Relaxed structures: P4132 Mo3Al2C(110) on Pm-3m Ca3SnO(110)

1 cell of Mo3Al2C(110) on 2 of Ca3SnO(110), with [001] along [1-10]; the film is strained by −0.7% and −0.7% in the plane and +0.7% along its normal. The learned potential PET-MAD placed the film on the substrate, for up to three pairs of terminations. DFT then relaxed up to 6 Å on each side of the interface, with the rest of the substrate held and the rest of the film rigid, and the same atoms of each slab alone.

The interface (24 Al, 12 C, 42 Ca, 36 Mo, 14 O and 14 Sn atoms), relaxed in r2SCAN+rVV10:
142
Lattice="0 6.8006 0 -9.6175 0 0 0 0 51.84" pbc="T T F"
Ca -7.22 5.445 6.753
Ca -2.411 5.445 6.753
Ca -4.812 3.309 8.062
Ca -0.003 3.309 8.062
O -7.22 3.603 8.107
O -2.411 3.603 8.107
Sn -4.813 6.731 8.158
Sn -0.004 6.731 8.158
Ca -7.214 1.62 9.595
Ca -2.405 1.62 9.595
Ca -7.214 5.021 9.937
Ca -2.405 5.021 9.937
Ca -4.81 0.031 11.5
Ca -0.001 0.031 11.5
Sn -4.811 3.364 11.517
Sn -0.003 3.364 11.517
O -7.216 6.799 11.53
O -2.408 6.799 11.53
Ca -7.213 1.7 13.188
Ca -2.404 1.7 13.188
Ca -7.213 5.101 13.188
Ca -2.404 5.101 13.188
Sn -4.809 0 14.889
Sn 0 0 14.889
O -7.213 3.4 14.889
Ca -4.809 3.4 14.889
O -2.404 3.4 14.889
Ca 0 3.4 14.889
Ca -7.213 1.7 16.589
Ca -2.404 1.7 16.589
Ca -7.213 5.101 16.589
Ca -2.404 5.101 16.589
O -7.213 0 18.289
Ca -4.809 0 18.289
O -2.404 0 18.289
Ca 0 0 18.289
Sn -4.809 3.4 18.289
Sn 0 3.4 18.289
Ca -7.213 1.7 19.989
Ca -2.404 1.7 19.989
Ca -7.213 5.101 19.989
Ca -2.404 5.101 19.989
Sn -4.809 0 21.689
Sn 0 0 21.689
O -7.213 3.4 21.689
Ca -4.809 3.4 21.689
O -2.404 3.4 21.689
Ca 0 3.4 21.689
Ca -7.213 1.7 23.389
Ca -2.404 1.7 23.389
Ca -7.213 5.101 23.389
Ca -2.404 5.101 23.389
Ca -0.022 0.041 25.04
Sn -0.009 3.373 24.991
O -7.206 0.011 25.116
Ca -4.794 0.021 25.104
Sn -4.839 3.393 25.087
O -2.417 6.8 25.074
Ca -7.37 4.962 26.68
Ca -2.371 5.019 26.686
Ca -7.225 1.724 26.818
Ca -2.299 1.739 26.977
O -2.706 3.487 28.196
O -7.111 3.549 28.373
Sn -0.038 6.673 28.368
Ca -4.86 3.332 28.742
Sn -4.66 0.024 28.864
Ca -8.59 2.524 29.66
Ca -1.893 4.517 29.89
Ca -7.295 5.473 29.913
Al -2.838 0.97 30.839
Al -0.101 0.045 31.292
Mo -5.586 1.196 31.505
Mo -4.566 5.711 31.555
Al -3.866 3.104 32.243
Al -6.418 3.785 32.323
Mo -1.215 2.407 32.378
Mo -9.107 4.372 32.484
Al -8.178 1.854 32.655
Al -2.178 5.012 32.865
C -5.185 0.047 33.171
Mo -7.214 6.285 33.241
Mo -3.192 0.647 33.566
Mo -0.418 6.782 33.943
Mo -5.687 1.821 34.236
Mo -4.768 5.065 34.235
C -1.487 1.806 34.295
C -8.692 5.291 34.377
Mo -0.452 3.644 34.804
Mo -3.156 2.972 35.052
Mo -7.215 4.059 35.126
Al -8.21 1.474 35.359
Al -2.339 5.552 35.447
C -5.194 3.416 35.536
Al -6.497 6.497 36.113
Al -4.067 0.466 36.151
Mo -1.293 1.251 36.311
Mo -9.312 5.681 36.4
Mo -6.125 2.303 37.087
Mo -4.455 4.66 37.082
Al -8.892 3.083 37.28
Al -1.68 3.881 37.28
C -0.476 0.076 37.922
Al -3.445 2.175 37.932
Al -7.128 4.793 37.934
Mo -8.058 0.605 38.3
Mo -2.515 6.363 38.296
Mo -5.289 0.081 38.675
Mo -0.94 1.783 39.146
C -4.078 5.181 39.141
Mo -0.014 5.18 39.15
C -6.486 1.783 39.153
Mo -5.283 3.486 39.623
Mo -8.052 2.961 40.001
Mo -2.513 4.005 40.004
Al -3.431 1.382 40.342
Al -7.141 5.585 40.343
C -0.476 3.479 40.377
Al -8.9 0.462 41.015
Al -1.67 6.503 41.011
Mo -6.073 1.249 41.203
Mo -4.492 5.714 41.194
Mo -1.304 2.309 41.961
Mo -9.268 4.654 41.966
Al -4.078 3.096 42.059
Al -6.494 3.865 42.059
Al -8.258 2.145 42.765
Al -2.315 4.822 42.761
C -5.288 0.077 42.909
Mo -3.286 0.637 43.113
Mo -7.296 6.329 43.124
Mo -0.484 0.083 43.652
Mo -5.752 1.901 43.914
Mo -4.828 5.06 43.912
C -1.737 1.719 44.106
C -8.844 5.247 44.108
Mo -0.48 3.487 44.316
Mo -3.273 3.022 44.57
Mo -7.307 3.949 44.571
Al -8.148 1.391 45.173
C -5.293 3.479 45.16
Al -2.444 5.581 45.168

The strained slab of P4132 Mo3Al2C(110) alone (24 Al, 12 C and 36 Mo atoms), relaxed in r2SCAN+rVV10:
72
Lattice="0 6.8006 0 -9.6175 0 0 0 0 28" pbc="T T F"
Al -2.983 0.872 6.883
Al -0.178 0.196 7.226
Mo -4.736 5.779 7.528
Mo -5.685 1.24 7.591
Al -6.514 3.883 8.214
Mo -1.286 2.495 8.28
Al -3.926 3.147 8.266
Mo -9.163 4.573 8.273
Al -2.171 5.22 8.314
Al -8.263 1.997 8.669
C -5.353 0.035 9.213
Mo -3.317 0.616 9.533
Mo -7.377 6.351 9.46
Mo -0.457 0.212 9.855
Mo -5.741 1.935 10.119
C -1.777 1.848 10.19
Mo -4.819 5.042 10.151
C -9.031 5.149 10.184
Mo -0.445 3.365 10.708
Mo -7.344 4.024 11.027
Mo -3.309 2.923 11.193
Al -2.33 5.477 11.241
Al -8.195 1.455 11.334
C -5.34 3.506 11.485
Al -4.059 0.436 12.104
Al -6.491 6.495 12.068
Mo -9.241 5.721 12.214
Mo -1.329 1.234 12.26
Mo -6.106 2.302 13.018
Mo -4.436 4.66 13.013
Al -8.873 3.082 13.211
Al -1.66 3.88 13.21
C -0.456 0.075 13.853
Al -3.425 2.174 13.863
Al -7.109 4.792 13.865
Mo -8.039 0.604 14.23
Mo -2.495 6.362 14.227
Mo -5.269 0.08 14.606
C -6.466 1.782 15.084
Mo -0.921 1.782 15.076
Mo -9.613 5.179 15.08
C -4.058 5.18 15.072
Mo -5.263 3.485 15.553
Mo -8.033 2.961 15.932
Mo -2.493 4.004 15.934
Al -3.412 1.381 16.273
C -0.456 3.478 16.308
Al -7.121 5.584 16.274
Al -8.88 0.461 16.946
Al -1.65 6.503 16.942
Mo -6.053 1.248 17.134
Mo -4.472 5.713 17.125
Mo -1.285 2.308 17.892
Mo -9.249 4.654 17.896
Al -4.058 3.096 17.99
Al -6.474 3.865 17.989
Al -8.238 2.144 18.695
Al -2.296 4.821 18.691
C -5.269 0.076 18.84
Mo -3.267 0.636 19.044
Mo -7.277 6.328 19.055
Mo -0.464 0.082 19.582
Mo -5.733 1.9 19.845
Mo -4.808 5.059 19.843
C -1.717 1.718 20.037
C -8.825 5.246 20.039
Mo -0.46 3.486 20.246
Mo -3.253 3.021 20.501
Mo -7.288 3.948 20.501
Al -8.128 1.391 21.103
C -5.273 3.478 21.091
Al -2.424 5.58 21.098

The interface (24 Al, 12 C, 42 Ca, 36 Mo, 14 O and 14 Sn atoms), relaxed in r2SCAN+rVV10:
142
Lattice="0 6.8006 0 -9.6175 0 0 0 0 51.2" pbc="T T F"
Ca -7.22 5.445 6.64
Ca -2.411 5.445 6.64
Ca -4.812 3.309 7.95
Ca -0.003 3.309 7.95
O -7.22 3.603 7.994
O -2.411 3.603 7.994
Sn -4.813 6.731 8.046
Sn -0.004 6.731 8.046
Ca -7.214 1.62 9.482
Ca -2.405 1.62 9.482
Ca -7.214 5.021 9.825
Ca -2.405 5.021 9.825
Ca -4.81 0.031 11.387
Ca -0.001 0.031 11.387
Sn -4.811 3.364 11.404
Sn -0.003 3.364 11.404
O -7.216 6.799 11.417
O -2.408 6.799 11.417
Ca -7.213 1.7 13.076
Ca -2.404 1.7 13.076
Ca -7.213 5.101 13.076
Ca -2.404 5.101 13.076
Sn -4.809 0 14.776
Sn 0 0 14.776
O -7.213 3.4 14.776
Ca -4.809 3.4 14.776
O -2.404 3.4 14.776
Ca 0 3.4 14.776
Ca -7.213 1.7 16.476
Ca -2.404 1.7 16.476
Ca -7.213 5.101 16.476
Ca -2.404 5.101 16.476
O -7.213 0 18.176
Ca -4.809 0 18.176
O -2.404 0 18.176
Ca 0 0 18.176
Sn -4.809 3.4 18.176
Sn 0 3.4 18.176
Ca -7.213 1.7 19.876
Ca -2.404 1.7 19.876
Ca -7.213 5.101 19.876
Ca -2.404 5.101 19.876
Sn -4.809 0 21.576
Sn 0 0 21.576
O -7.213 3.4 21.576
Ca -4.809 3.4 21.576
O -2.404 3.4 21.576
Ca 0 3.4 21.576
Ca -7.213 1.7 23.277
Ca -2.404 1.7 23.277
Ca -7.213 5.101 23.277
Ca -2.404 5.101 23.277
Ca -4.823 0.012 24.935
Sn -4.832 3.337 24.943
Sn -9.606 3.369 24.938
O -2.438 6.76 24.949
Ca -0.007 0.002 24.995
O -7.207 6.771 24.986
Ca -2.464 4.899 26.475
Ca -7.147 4.95 26.568
Ca -2.47 1.51 26.835
Ca -7.2 1.565 26.844
O -2.424 3.358 28.062
O -7.231 3.419 28.187
Ca -9.609 3.187 28.286
Sn -0.106 6.714 28.382
Sn -4.836 6.605 28.51
Ca -4.858 3.099 28.552
Ca -2.363 4.838 29.667
Ca -7.385 5.053 29.835
Al -5.994 0.866 31.067
Al -8.524 1.695 31.085
Mo -3.412 0.363 31.158
Mo -1.546 2.136 31.267
Al -0.605 6.503 31.541
Al -4.226 2.771 31.731
C -7.2 4.682 32.238
Mo -9.199 4.174 32.381
Mo -5.213 5.227 32.481
Mo -2.441 4.578 32.679
Mo -6.767 2.801 32.85
Mo -7.715 6.548 32.897
C -3.497 6.409 33.035
C -1.144 2.987 33.103
Mo -2.441 1.386 33.595
Mo -5.17 0.752 33.859
Mo -9.232 1.839 33.964
Al -0.547 6.063 34.186
C -7.196 1.268 34.276
Al -4.356 3.334 34.252
Al -8.46 4.305 34.949
Al -6.044 5.094 34.96
Mo -1.646 3.522 35.142
Mo -3.237 5.849 35.075
Mo -6.468 2.486 35.838
Mo -8.062 0.099 35.863
Al -1.225 0.882 36.058
Al -3.656 1.693 36.068
Al -9.094 2.611 36.709
C -2.442 4.696 36.697
Al -5.41 6.794 36.707
Mo -4.48 4.182 37.072
Mo -0.406 5.224 37.075
Mo -7.254 4.7 37.45
C -6.043 3 37.916
Mo -1.98 2.999 37.925
C -8.451 6.402 37.928
Mo -2.906 6.402 37.921
Mo -7.248 1.305 38.398
Mo -0.4 0.78 38.776
Mo -4.478 1.823 38.779
C -2.442 1.295 39.145
Al -9.094 3.393 39.139
Al -5.411 6.011 39.137
Al -3.651 4.291 39.754
Al -1.235 5.114 39.755
Mo -6.45 3.504 40.006
Mo -8.048 5.897 40.013
Mo -3.258 0.13 40.713
Mo -1.637 2.472 40.712
Al -6.038 0.913 40.868
Al -8.466 1.688 40.869
Al -4.328 2.662 41.605
C -7.254 4.696 41.577
Al -0.56 6.744 41.606
Mo -9.286 4.135 41.878
Mo -5.227 5.268 41.876
Mo -2.446 4.701 42.206
C -1.268 3.008 42.739
C -3.624 6.394 42.737
Mo -6.769 3.159 42.957
Mo -7.742 6.238 42.96
Mo -2.447 1.301 43.236
Mo -5.273 0.778 43.395
Mo -9.236 1.828 43.399
C -7.255 1.298 43.637
Al -4.237 3.177 44.223
Al -0.657 6.222 44.218
Mo -1.556 3.765 44.568
Mo -3.342 5.633 44.567
Al -8.549 4.264 44.676
Al -5.96 5.137 44.674

The strained slab of P4132 Mo3Al2C(110) alone (24 Al, 12 C and 36 Mo atoms), relaxed in r2SCAN+rVV10:
72
Lattice="0 6.8006 0 -9.6175 0 0 0 0 26.88" pbc="T T F"
Al -5.965 0.771 6.663
Al -8.563 1.68 6.664
Mo -3.332 0.287 6.768
Mo -1.578 2.165 6.765
Al -4.26 2.782 7.04
Al -0.651 6.47 7.039
C -7.265 4.625 7.643
Mo -9.252 4.121 8.01
Mo -2.456 4.625 8.037
Mo -5.279 5.132 8.009
Mo -6.768 2.789 8.41
Mo -7.761 6.462 8.412
C -1.301 2.908 8.584
C -3.608 6.342 8.586
Mo -2.457 1.228 9.162
Mo -5.226 0.704 9.425
Mo -9.299 1.75 9.428
Al -4.338 3.255 9.696
Al -0.575 6.002 9.696
C -7.264 1.222 9.797
Al -8.482 4.252 10.482
Al -6.05 5.004 10.481
Mo -1.629 3.529 10.576
Mo -3.28 5.726 10.58
Mo -8.072 0.04 11.373
Mo -6.467 2.417 11.365
Al -1.238 0.818 11.583
Al -3.674 1.638 11.583
Al -9.108 2.538 12.227
C -2.455 4.622 12.215
Al -5.424 6.72 12.225
Mo -4.494 4.108 12.589
Mo -0.42 5.15 12.592
Mo -7.268 4.626 12.968
C -6.057 2.926 13.434
Mo -1.994 2.925 13.442
C -8.465 6.328 13.446
Mo -2.92 6.328 13.439
Mo -7.262 1.231 13.915
Mo -0.414 0.706 14.294
Mo -4.492 1.749 14.296
C -2.456 1.221 14.663
Al -9.108 3.319 14.656
Al -5.425 5.937 14.655
Al -3.665 4.217 15.272
Al -1.249 5.04 15.273
Mo -6.464 3.43 15.524
Mo -8.062 5.823 15.53
Mo -3.272 0.056 16.23
Mo -1.651 2.398 16.23
Al -6.052 0.839 16.386
Al -8.48 1.614 16.387
Al -4.341 2.588 17.122
C -7.268 4.622 17.094
Al -0.574 6.67 17.124
Mo -9.3 4.061 17.396
Mo -5.241 5.194 17.394
Mo -2.46 4.627 17.724
C -1.282 2.934 18.256
C -3.638 6.32 18.255
Mo -6.782 3.085 18.475
Mo -7.756 6.164 18.478
Mo -2.461 1.227 18.754
Mo -5.287 0.704 18.912
Mo -9.25 1.754 18.916
C -7.269 1.224 19.154
Al -4.251 3.103 19.741
Al -0.671 6.148 19.736
Mo -1.569 3.691 20.086
Mo -3.356 5.559 20.085
Al -8.563 4.19 20.193
Al -5.974 5.063 20.192

The interface (24 Al, 12 C, 42 Ca, 36 Mo, 14 O and 14 Sn atoms), relaxed in r2SCAN+rVV10:
142
Lattice="0 6.8006 0 -9.6175 0 0 0 0 51.84" pbc="T T F"
Ca -7.22 5.445 6.711
Ca -2.411 5.445 6.711
Ca -4.812 3.309 8.021
Ca -0.003 3.309 8.021
O -7.22 3.603 8.065
O -2.411 3.603 8.065
Sn -4.813 6.731 8.117
Sn -0.004 6.731 8.117
Ca -7.214 1.62 9.553
Ca -2.405 1.62 9.553
Ca -7.214 5.021 9.895
Ca -2.405 5.021 9.895
Ca -4.81 0.031 11.458
Ca -0.001 0.031 11.458
Sn -4.811 3.364 11.475
Sn -0.003 3.364 11.475
O -7.216 6.799 11.488
O -2.408 6.799 11.488
Ca -7.213 1.7 13.147
Ca -2.404 1.7 13.147
Ca -7.213 5.101 13.147
Ca -2.404 5.101 13.147
Sn -4.809 0 14.847
Sn 0 0 14.847
O -7.213 3.4 14.847
Ca -4.809 3.4 14.847
O -2.404 3.4 14.847
Ca 0 3.4 14.847
Ca -7.213 1.7 16.547
Ca -2.404 1.7 16.547
Ca -7.213 5.101 16.547
Ca -2.404 5.101 16.547
O -7.213 0 18.247
Ca -4.809 0 18.247
O -2.404 0 18.247
Ca 0 0 18.247
Sn -4.809 3.4 18.247
Sn 0 3.4 18.247
Ca -7.213 1.7 19.947
Ca -2.404 1.7 19.947
Ca -7.213 5.101 19.947
Ca -2.404 5.101 19.947
Sn -4.809 0 21.647
Sn 0 0 21.647
O -7.213 3.4 21.647
Ca -4.809 3.4 21.647
O -2.404 3.4 21.647
Ca 0 3.4 21.647
Ca -7.213 1.7 23.348
Ca -2.404 1.7 23.348
Ca -7.213 5.101 23.348
Ca -2.404 5.101 23.348
O -7.226 0.006 25.034
Ca -4.809 0.027 25.04
Ca -0.031 0.021 25.029
Sn -4.832 3.373 25.015
Sn -0.009 3.381 25.014
O -2.424 6.791 25
Ca -7.214 5.025 26.645
Ca -2.455 4.974 26.649
Ca -7.245 1.664 26.843
Ca -2.446 1.635 26.888
O -2.415 3.427 28.232
O -7.264 3.504 28.224
Sn -0.075 6.626 28.341
Sn -4.787 6.654 28.444
Ca -9.585 3.203 28.537
Ca -4.979 3.139 28.639
Ca -2.496 4.884 29.953
Ca -7.247 5.321 29.963
Al -1.231 0.847 30.533
Al -4.12 0.904 31.061
C -6.93 3.031 31.273
Mo -8.888 2.46 31.842
Mo -4.905 3.464 31.95
Mo -2.181 2.74 32.212
C -3.221 4.664 32.426
C -0.774 1.131 32.503
Mo -6.511 1.447 32.627
Mo -7.305 4.42 32.799
Mo -2.222 6.495 32.859
Al -0.319 4.513 33.11
Mo -4.898 5.778 33.343
Mo -8.845 0.165 33.491
C -6.872 6.346 33.596
Al -4.021 1.543 33.663
Al -8.259 2.637 34.474
Al -5.713 3.268 34.504
Mo -2.982 4.067 34.491
Mo -1.319 1.826 34.553
Mo -6.176 0.71 35.317
Mo -7.74 5.164 35.356
Al -0.886 5.845 35.388
Al -3.283 6.727 35.483
C -2.088 2.987 36.142
Al -8.816 0.83 36.179
Al -5.054 5.049 36.175
Mo -4.134 2.418 36.557
Mo -0.059 3.424 36.664
Mo -6.922 2.943 36.912
C -5.711 1.243 37.378
Mo -1.648 1.242 37.386
C -8.119 4.645 37.39
Mo -2.573 4.645 37.383
Mo -6.916 6.348 37.859
Mo -4.146 0.067 38.241
Mo -0.068 5.824 38.238
Al -8.762 1.637 38.6
Al -5.078 4.254 38.599
C -2.11 6.339 38.607
Al -3.315 2.548 39.252
Al -0.908 3.342 39.254
Mo -6.08 1.764 39.443
Mo -7.754 4.127 39.45
Mo -1.295 0.729 40.175
Mo -2.933 5.163 40.181
Al -5.715 5.956 40.368
Al -8.124 6.734 40.371
C -6.917 2.945 41.03
Al -3.968 0.878 41.056
Al -0.252 5.011 41.061
Mo -8.941 2.421 41.395
Mo -4.896 3.466 41.401
Mo -2.113 2.933 41.715
C -0.909 1.247 42.202
Mo -6.477 1.255 42.246
C -3.291 4.631 42.207
Mo -7.365 4.632 42.252
Mo -2.108 6.35 42.675
Mo -8.97 0.048 43.022
Mo -4.852 5.835 42.986
C -6.905 6.336 43.441
Al -3.942 1.606 43.577
Al -0.282 4.274 43.573
Mo -1.224 1.872 44.107
Mo -2.989 4.003 44.11
Al -8.123 2.477 44.278
Al -5.708 3.42 44.291
Mo -6.078 0.644 44.892
Mo -7.782 5.25 44.897
Al -0.807 6.18 45.24
Al -3.46 6.484 45.242

The strained slab of P4132 Mo3Al2C(110) alone (24 Al, 12 C and 36 Mo atoms), relaxed in r2SCAN+rVV10:
72
Lattice="0 6.8006 0 -9.6175 0 0 0 0 26.88" pbc="T T F"
Al -4.158 0.978 6.482
C -7.089 3.001 6.507
Al -0.401 5.027 6.482
Mo -9.068 2.559 7.075
Mo -5.109 3.446 7.075
Mo -2.28 2.998 7.313
C -1.028 1.279 7.585
C -3.528 4.723 7.583
Mo -6.608 1.382 7.734
Mo -7.569 4.62 7.737
Mo -2.281 6.405 7.982
Mo -9.101 0.155 8.524
Mo -5.073 5.849 8.523
C -7.088 6.399 8.796
Al -4.122 1.658 8.894
Al -0.439 4.346 8.894
Al -8.309 2.617 9.59
Al -5.869 3.386 9.59
Mo -1.442 1.865 9.674
Mo -3.119 4.137 9.671
Mo -6.306 0.79 10.451
Mo -7.877 5.215 10.459
Al -1.082 6.033 10.632
Al -3.474 6.771 10.63
Al -8.943 0.901 11.324
C -2.277 3.002 11.284
Al -5.232 5.103 11.323
Mo -4.309 2.477 11.682
Mo -0.245 3.526 11.686
Mo -7.089 3 12.047
C -5.878 1.3 12.513
Mo -1.815 1.298 12.522
C -8.286 4.702 12.525
Mo -2.741 4.702 12.518
Mo -7.083 6.405 12.995
Mo -4.313 0.123 13.376
Mo -0.235 5.881 13.373
Al -8.929 1.693 13.736
Al -5.246 4.311 13.734
C -2.277 6.396 13.742
Al -3.482 2.604 14.387
Al -1.076 3.399 14.389
Mo -6.248 1.821 14.578
Mo -7.922 4.184 14.585
Mo -1.463 0.786 15.31
Mo -3.1 5.22 15.316
Al -5.882 6.013 15.504
Al -8.292 6.79 15.506
Al -4.135 0.935 16.192
C -7.084 3.001 16.165
Al -0.42 5.068 16.196
Mo -9.108 2.478 16.531
Mo -5.064 3.522 16.536
Mo -2.28 2.99 16.85
C -1.077 1.304 17.337
C -3.458 4.687 17.342
Mo -6.644 1.312 17.381
Mo -7.533 4.689 17.387
Mo -2.275 6.406 17.81
Mo -5.019 5.891 18.122
Mo -9.137 0.105 18.157
C -7.072 6.393 18.576
Al -4.11 1.663 18.712
Al -0.45 4.331 18.708
Mo -1.391 1.929 19.242
Mo -3.156 4.059 19.245
Al -8.29 2.533 19.413
Al -5.875 3.477 19.427
Mo -6.246 0.701 20.027
Mo -7.949 5.307 20.032
Al -0.974 6.237 20.375
Al -3.627 6.54 20.378
